Relaxed structures from a DFT study of Al(N(CH3)2)(acac) adsorbed on Al/Ni-terminated NiAl(110)

They can include metastable forms and reference structures, such as a clean host or a free molecule. Learned potentials proposed many of the starting structures, and made any amorphous part.

A slab (Al57C7H13NNi56O2), relaxed in rev-vdW-DF2 with the first 56 atoms held:
136
Lattice="14.112 0 0 -4.704 11.6418 0 0 0 25" pbc="T T F"
Ni 0 0 6
Ni 7.056 0 6
Al 4.704 0.832 6
Al 11.76 0.832 6
Ni 2.352 1.663 6
Ni 9.408 1.663 6
Al 0 2.495 6
Al 7.056 2.495 6
Ni 4.704 3.326 6
Ni 11.76 3.326 6
Al 2.352 4.158 6
Al 9.408 4.158 6
Ni 0 4.989 6
Ni 7.056 4.989 6
Al -2.352 5.821 6
Al 4.704 5.821 6
Ni 2.352 6.652 6
Ni 9.408 6.652 6
Al 0 7.484 6
Al 7.056 7.484 6
Ni -2.352 8.316 6
Ni 4.704 8.316 6
Al 2.352 9.147 6
Al 9.408 9.147 6
Ni 0 9.979 6
Ni 7.056 9.979 6
Al -2.352 10.81 6
Al 4.704 10.81 6
Ni 3.528 0 8.037
Ni 10.584 0 8.037
Al 1.176 0.832 8.037
Al 8.232 0.832 8.037
Ni 5.88 1.663 8.037
Ni 12.936 1.663 8.037
Al 3.528 2.495 8.037
Al 10.584 2.495 8.037
Ni 1.176 3.326 8.037
Ni 8.232 3.326 8.037
Al -1.176 4.158 8.037
Al 5.88 4.158 8.037
Ni 3.528 4.989 8.037
Ni 10.584 4.989 8.037
Al 1.176 5.821 8.037
Al 8.232 5.821 8.037
Ni -1.176 6.652 8.037
Ni 5.88 6.652 8.037
Al 3.528 7.484 8.037
Al 10.584 7.484 8.037
Ni 1.176 8.316 8.037
Ni 8.232 8.316 8.037
Al -1.176 9.147 8.037
Al 5.88 9.147 8.037
Ni -3.528 9.979 8.037
Ni 3.528 9.979 8.037
Al 1.176 10.81 8.037
Al 8.232 10.81 8.037
Ni 2.354 1.666 10.04
Ni 9.399 1.662 10.041
Ni 4.703 3.329 10.045
Ni 7.051 4.986 10.046
Ni 9.415 6.636 10.049
Ni 2.355 6.653 10.037
Ni -2.346 8.319 10.038
Ni 4.706 8.316 10.045
Ni 0.001 9.981 10.044
Ni 7.058 9.978 10.045
Ni 2.35 11.64 10.044
Ni 9.405 11.64 10.039
Al 4.704 0.833 10.078
Al 11.755 0.836 10.062
Al 0.001 2.495 10.072
Al 7.047 2.49 10.07
Ni 11.777 3.356 10.08
Al 9.398 4.146 10.051
Al 2.352 4.161 10.067
Ni -0.02 4.98 10.077
Al -2.347 5.826 10.059
Al 4.705 5.823 10.075
Al 0.008 7.487 10.064
Al 7.057 7.484 10.073
Al 2.354 9.148 10.074
Al 9.41 9.145 10.071
Al -2.353 10.812 10.078
Al 4.703 10.81 10.074
Ni 3.526 -0.001 12.003
Ni 10.585 0.003 11.996
Ni 5.88 1.663 12.009
Ni 12.938 1.669 11.977
Ni 1.176 3.323 11.987
Ni 8.209 3.321 11.986
Ni 3.529 4.987 11.996
Ni 10.571 4.999 11.988
Ni -1.173 6.652 11.971
Ni 5.88 6.658 12.004
Ni 1.176 8.319 11.997
Ni 8.234 8.325 11.999
Ni -3.531 9.975 12.004
Ni 3.528 9.978 12.001
Al 10.58 2.494 12.135
Al 1.173 0.834 12.195
Al 8.232 0.829 12.196
Al 3.525 2.494 12.197
Al 5.873 4.161 12.193
Al 1.191 5.825 12.159
Al 8.226 5.83 12.172
Al 3.527 7.484 12.197
Al 10.584 7.484 12.172
Al -1.177 9.145 12.195
Al 5.881 9.151 12.197
Al 1.176 10.811 12.199
Al 8.232 10.818 12.191
Al -1.14 4.146 12.51
Al 10.866 4.925 14.272
N -1.439 4.319 14.56
H -0.709 6.315 14.719
H 12.19 2.259 14.823
H 8.846 8.59 15.046
H -0.247 2.693 15.243
H 7.294 2.791 15.153
H 0.476 5.052 15.152
C -0.589 5.339 15.215
O 10.511 6.436 15.25
C 12.817 3.036 15.286
O 9.798 3.84 15.293
C 9.32 6.654 15.731
C 8.669 4.267 15.77
C 8.38 5.632 15.931
C 8.993 8.078 16.018
C 7.67 3.212 16.105
H 12.518 3.151 16.342
H -0.862 5.445 16.279
H 7.399 5.908 16.316
H 9.844 8.571 16.509
H 8.159 2.388 16.644
H 8.081 8.189 16.616
H 6.821 3.599 16.681

A slab (Al57C7H13NNi56O2), relaxed in rev-vdW-DF2 with the first 56 atoms held:
136
Lattice="14.112 0 0 -4.704 11.6418 0 0 0 25" pbc="T T F"
Ni 0 0 6
Ni 7.056 0 6
Al 4.704 0.832 6
Al 11.76 0.832 6
Ni 2.352 1.663 6
Ni 9.408 1.663 6
Al 0 2.495 6
Al 7.056 2.495 6
Ni 4.704 3.326 6
Ni 11.76 3.326 6
Al 2.352 4.158 6
Al 9.408 4.158 6
Ni 0 4.989 6
Ni 7.056 4.989 6
Al -2.352 5.821 6
Al 4.704 5.821 6
Ni 2.352 6.652 6
Ni 9.408 6.652 6
Al 0 7.484 6
Al 7.056 7.484 6
Ni -2.352 8.316 6
Ni 4.704 8.316 6
Al 2.352 9.147 6
Al 9.408 9.147 6
Ni 0 9.979 6
Ni 7.056 9.979 6
Al -2.352 10.81 6
Al 4.704 10.81 6
Ni 3.528 0 8.037
Ni 10.584 0 8.037
Al 1.176 0.832 8.037
Al 8.232 0.832 8.037
Ni 5.88 1.663 8.037
Ni 12.936 1.663 8.037
Al 3.528 2.495 8.037
Al 10.584 2.495 8.037
Ni 1.176 3.326 8.037
Ni 8.232 3.326 8.037
Al -1.176 4.158 8.037
Al 5.88 4.158 8.037
Ni 3.528 4.989 8.037
Ni 10.584 4.989 8.037
Al 1.176 5.821 8.037
Al 8.232 5.821 8.037
Ni -1.176 6.652 8.037
Ni 5.88 6.652 8.037
Al 3.528 7.484 8.037
Al 10.584 7.484 8.037
Ni 1.176 8.316 8.037
Ni 8.232 8.316 8.037
Al -1.176 9.147 8.037
Al 5.88 9.147 8.037
Ni -3.528 9.979 8.037
Ni 3.528 9.979 8.037
Al 1.176 10.81 8.037
Al 8.232 10.81 8.037
Ni 7.049 0.017 10.049
Ni 14.109 0 10.037
Ni 9.414 1.666 10.046
Ni 11.761 3.324 10.045
Ni -0.003 4.986 10.04
Ni 7.065 4.991 10.041
Ni 2.355 6.654 10.039
Ni 9.41 6.654 10.044
Ni -2.353 8.313 10.044
Ni 4.702 8.317 10.045
Ni -0.006 9.975 10.038
Ni 7.054 9.978 10.045
Al 4.699 0.826 10.058
Al 11.759 0.829 10.075
Ni 2.372 1.672 10.077
Al 0 2.491 10.067
Al 7.066 2.507 10.051
Ni 4.687 3.296 10.08
Al 2.351 4.157 10.072
Al 9.417 4.162 10.07
Al -2.352 5.82 10.078
Al 4.709 5.816 10.062
Al 0.001 7.482 10.078
Al 7.057 7.485 10.075
Al 2.35 9.15 10.071
Al 9.406 9.146 10.074
Al -2.36 10.807 10.064
Al 4.703 10.81 10.073
Ni 3.525 0.001 11.971
Ni 5.893 1.653 11.988
Ni 12.935 1.665 11.996
Ni 1.176 3.33 11.987
Ni 8.255 3.331 11.987
Ni 3.526 4.984 11.977
Ni 10.584 4.989 12.009
Ni 5.879 6.649 11.996
Ni -1.174 6.654 12.003
Ni 1.179 8.319 12.004
Ni 8.232 8.316 12.001
Ni -3.528 9.975 11.997
Ni 3.526 9.969 11.999
Ni 5.88 11.636 12.004
Al 5.884 4.158 12.135
Al 1.161 0.827 12.159
Al 8.238 0.822 12.172
Al 10.591 2.491 12.193
Al -1.173 4.159 12.197
Al 1.179 5.819 12.195
Al 8.232 5.824 12.196
Al 3.528 7.476 12.191
Al 10.584 7.483 12.199
Al -1.175 9.15 12.195
Al 5.879 9.143 12.197
Al 1.176 10.81 12.172
Al 8.233 10.81 12.197
Al 3.492 2.507 12.51
Al 5.596 1.723 14.272
N 3.791 2.335 14.56
H 3.054 0.341 14.721
H 4.283 4.393 14.822
H 2.892 9.688 15.045
O 5.944 0.209 15.248
C 2.937 1.318 15.216
H 1.873 1.609 15.154
H 9.178 3.837 15.154
H 2.606 3.966 15.243
O 6.669 2.801 15.294
C 3.653 3.619 15.285
C 2.429 11.627 15.73
C 7.796 2.369 15.771
C 8.078 1.002 15.932
C 2.748 10.2 16.017
C 8.8 3.418 16.106
H 9.057 0.722 16.318
H 3.21 1.212 16.281
H 3.951 3.502 16.342
H 1.895 9.713 16.508
H 8.315 4.245 16.644
H 3.659 10.085 16.616
H 9.646 3.028 16.683

A slab (Al57C7H13NNi56O2), relaxed in rev-vdW-DF2 with the first 56 atoms held:
136
Lattice="14.112 0 0 -4.704 11.6418 0 0 0 25" pbc="T T F"
Ni 0 0 6
Ni 7.056 0 6
Al 4.704 0.832 6
Al 11.76 0.832 6
Ni 2.352 1.663 6
Ni 9.408 1.663 6
Al 0 2.495 6
Al 7.056 2.495 6
Ni 4.704 3.326 6
Ni 11.76 3.326 6
Al 2.352 4.158 6
Al 9.408 4.158 6
Ni 0 4.989 6
Ni 7.056 4.989 6
Al -2.352 5.821 6
Al 4.704 5.821 6
Ni 2.352 6.652 6
Ni 9.408 6.652 6
Al 0 7.484 6
Al 7.056 7.484 6
Ni -2.352 8.316 6
Ni 4.704 8.316 6
Al 2.352 9.147 6
Al 9.408 9.147 6
Ni 0 9.979 6
Ni 7.056 9.979 6
Al -2.352 10.81 6
Al 4.704 10.81 6
Ni 3.528 0 8.037
Ni 10.584 0 8.037
Al 1.176 0.832 8.037
Al 8.232 0.832 8.037
Ni 5.88 1.663 8.037
Ni 12.936 1.663 8.037
Al 3.528 2.495 8.037
Al 10.584 2.495 8.037
Ni 1.176 3.326 8.037
Ni 8.232 3.326 8.037
Al -1.176 4.158 8.037
Al 5.88 4.158 8.037
Ni 3.528 4.989 8.037
Ni 10.584 4.989 8.037
Al 1.176 5.821 8.037
Al 8.232 5.821 8.037
Ni -1.176 6.652 8.037
Ni 5.88 6.652 8.037
Al 3.528 7.484 8.037
Al 10.584 7.484 8.037
Ni 1.176 8.316 8.037
Ni 8.232 8.316 8.037
Al -1.176 9.147 8.037
Al 5.88 9.147 8.037
Ni -3.528 9.979 8.037
Ni 3.528 9.979 8.037
Al 1.176 10.81 8.037
Al 8.232 10.81 8.037
Ni 2.361 1.665 10.041
Ni 9.405 1.66 10.04
Ni 4.706 3.328 10.044
Ni 11.763 3.328 10.039
Ni -0.002 4.991 10.045
Ni 7.055 4.987 10.044
Ni 9.402 6.649 10.038
Ni 2.35 6.652 10.045
Ni -2.359 8.333 10.049
Ni 4.701 8.316 10.037
Ni 0.006 9.982 10.045
Al -2.342 10.823 10.049
Ni 2.353 11.64 10.045
Al 4.714 0.837 10.07
Al 11.759 0.831 10.072
Al 0.004 2.49 10.062
Al 7.056 2.494 10.078
Al 2.353 4.159 10.074
Al 9.409 4.156 10.078
Al -2.354 5.824 10.071
Al 4.702 5.821 10.074
Al -0.002 7.484 10.073
Al 7.048 7.481 10.064
Al 2.351 9.145 10.075
Al 9.402 9.142 10.059
Ni 7.075 9.988 10.077
Al 4.704 10.807 10.067
Ni 9.39 11.612 10.079
Ni 3.55 0.005 11.985
Ni 10.584 0.004 11.988
Ni 5.88 1.663 12.009
Ni 12.934 1.658 11.977
Ni 1.174 3.325 11.996
Ni 8.233 3.328 12.003
Ni 3.528 4.991 12.001
Ni 10.587 4.994 12.004
Ni -1.179 6.644 11.999
Ni 5.88 6.649 11.997
Ni 1.176 8.31 12.004
Ni 8.229 8.316 11.971
Ni -3.513 9.972 11.987
Ni 3.527 9.982 11.997
Al 1.179 0.835 12.133
Al 8.235 0.833 12.197
Al 3.528 2.498 12.195
Al 10.586 2.493 12.194
Al -1.177 4.151 12.192
Al 5.88 4.157 12.199
Al 1.175 5.818 12.197
Al 8.233 5.824 12.195
Al 3.529 7.484 12.197
Al 10.584 7.486 12.175
Al -1.169 9.139 12.171
Al 5.865 9.143 12.16
Al 1.183 10.807 12.193
Al 8.197 10.821 12.51
Al -3.793 10.076 14.271
N 8.501 10.652 14.558
H 7.808 8.642 14.715
H 13.647 1.078 14.824
H -1.701 6.46 15.047
H 4.467 0.62 15.12
H 11.982 0.611 15.248
C 7.671 9.614 15.213
H 6.601 9.882 15.153
C 13.037 0.289 15.287
O -3.406 8.579 15.258
O -2.745 11.188 15.283
C -2.207 8.387 15.73
C -1.604 10.787 15.756
C -1.286 9.429 15.921
C -1.85 6.97 16.019
C 4.081 0.22 16.078
H 13.341 0.177 16.342
H -0.298 9.176 16.302
H 7.948 9.511 16.277
H 11.424 6.463 16.518
H 3.577 1.053 16.587
H -0.932 6.878 16.611
H 0.222 11.499 16.675

A slab (Al57C7H13NNi56O2), relaxed in rev-vdW-DF2 with the first 56 atoms held:
136
Lattice="14.112 0 0 -4.704 11.6418 0 0 0 25" pbc="T T F"
Ni 0 0 6
Ni 7.056 0 6
Al 4.704 0.832 6
Al 11.76 0.832 6
Ni 2.352 1.663 6
Ni 9.408 1.663 6
Al 0 2.495 6
Al 7.056 2.495 6
Ni 4.704 3.326 6
Ni 11.76 3.326 6
Al 2.352 4.158 6
Al 9.408 4.158 6
Ni 0 4.989 6
Ni 7.056 4.989 6
Al -2.352 5.821 6
Al 4.704 5.821 6
Ni 2.352 6.652 6
Ni 9.408 6.652 6
Al 0 7.484 6
Al 7.056 7.484 6
Ni -2.352 8.316 6
Ni 4.704 8.316 6
Al 2.352 9.147 6
Al 9.408 9.147 6
Ni 0 9.979 6
Ni 7.056 9.979 6
Al -2.352 10.81 6
Al 4.704 10.81 6
Ni 3.528 0 8.037
Ni 10.584 0 8.037
Al 1.176 0.832 8.037
Al 8.232 0.832 8.037
Ni 5.88 1.663 8.037
Ni 12.936 1.663 8.037
Al 3.528 2.495 8.037
Al 10.584 2.495 8.037
Ni 1.176 3.326 8.037
Ni 8.232 3.326 8.037
Al -1.176 4.158 8.037
Al 5.88 4.158 8.037
Ni 3.528 4.989 8.037
Ni 10.584 4.989 8.037
Al 1.176 5.821 8.037
Al 8.232 5.821 8.037
Ni -1.176 6.652 8.037
Ni 5.88 6.652 8.037
Al 3.528 7.484 8.037
Al 10.584 7.484 8.037
Ni 1.176 8.316 8.037
Ni 8.232 8.316 8.037
Al -1.176 9.147 8.037
Al 5.88 9.147 8.037
Ni -3.528 9.979 8.037
Ni 3.528 9.979 8.037
Al 1.176 10.81 8.037
Al 8.232 10.81 8.037
Ni 9.409 1.66 10.045
Ni 4.708 3.33 10.036
Ni 11.76 3.323 10.039
Ni 0.002 4.994 10.041
Ni 7.059 4.987 10.044
Ni 9.403 6.649 10.046
Ni 2.353 6.654 10.047
Ni -2.366 8.328 10.049
Ni 4.701 8.315 10.044
Ni 0.006 9.981 10.037
Ni 7.051 9.972 10.041
Ni 2.354 11.641 10.045
Ni 0.034 0.005 10.081
Al 4.71 0.838 10.065
Al 11.764 0.827 10.063
Ni 2.338 1.648 10.078
Al 0.003 2.496 10.072
Al 7.06 2.494 10.074
Al 2.356 4.157 10.067
Al 9.41 4.156 10.077
Al -2.352 5.82 10.073
Al 4.706 5.822 10.076
Al -0.002 7.485 10.071
Al 7.048 7.477 10.07
Al 2.352 9.146 10.077
Al 9.393 9.141 10.051
Al -2.344 10.815 10.058
Al 4.702 10.809 10.075
Ni 3.53 0.001 11.971
Ni 10.587 0.001 11.995
Ni 5.885 1.661 11.997
Ni 12.942 1.663 11.977
Ni 1.176 3.326 11.988
Ni 8.235 3.322 12.002
Ni 3.529 4.995 11.998
Ni 10.589 4.988 12.005
Ni -1.17 6.65 11.998
Ni 5.881 6.652 12.008
Ni 1.169 8.312 12.004
Ni 8.218 8.297 11.987
Ni -3.522 9.964 11.987
Ni 3.525 9.977 12.001
Al 8.23 10.807 12.135
Al 8.234 0.829 12.198
Al 3.539 2.507 12.158
Al 10.59 2.493 12.192
Al -1.171 4.154 12.196
Al 5.882 4.156 12.198
Al 1.177 5.816 12.194
Al 8.232 5.811 12.193
Al 3.528 7.486 12.199
Al 10.589 7.476 12.172
Al -1.175 9.147 12.171
Al 5.876 9.148 12.197
Al 1.174 10.809 12.196
Al 1.177 0.869 12.507
Al -3.475 10.266 14.27
N 1.242 0.53 14.558
H 3.368 0.573 14.719
H 13.249 0.74 14.822
H -0.654 7.17 15.038
C 2.483 1.004 15.214
H 2.556 2.104 15.151
H 0.09 2.184 15.241
H 7.465 7.584 15.164
O -2.155 9.441 15.242
C 0.075 1.081 15.284
O 9.271 9.605 15.297
C -2.331 8.245 15.726
C 9.311 8.399 15.774
C 10.51 7.685 15.933
C -1.087 7.477 16.011
C 7.992 7.795 16.115
H 2.494 0.711 16.278
H 0.088 0.761 16.341
H 10.456 6.668 16.319
H -0.345 8.126 16.496
H -1.273 6.581 16.614
H 8.086 6.863 16.684
H 7.376 8.521 16.663
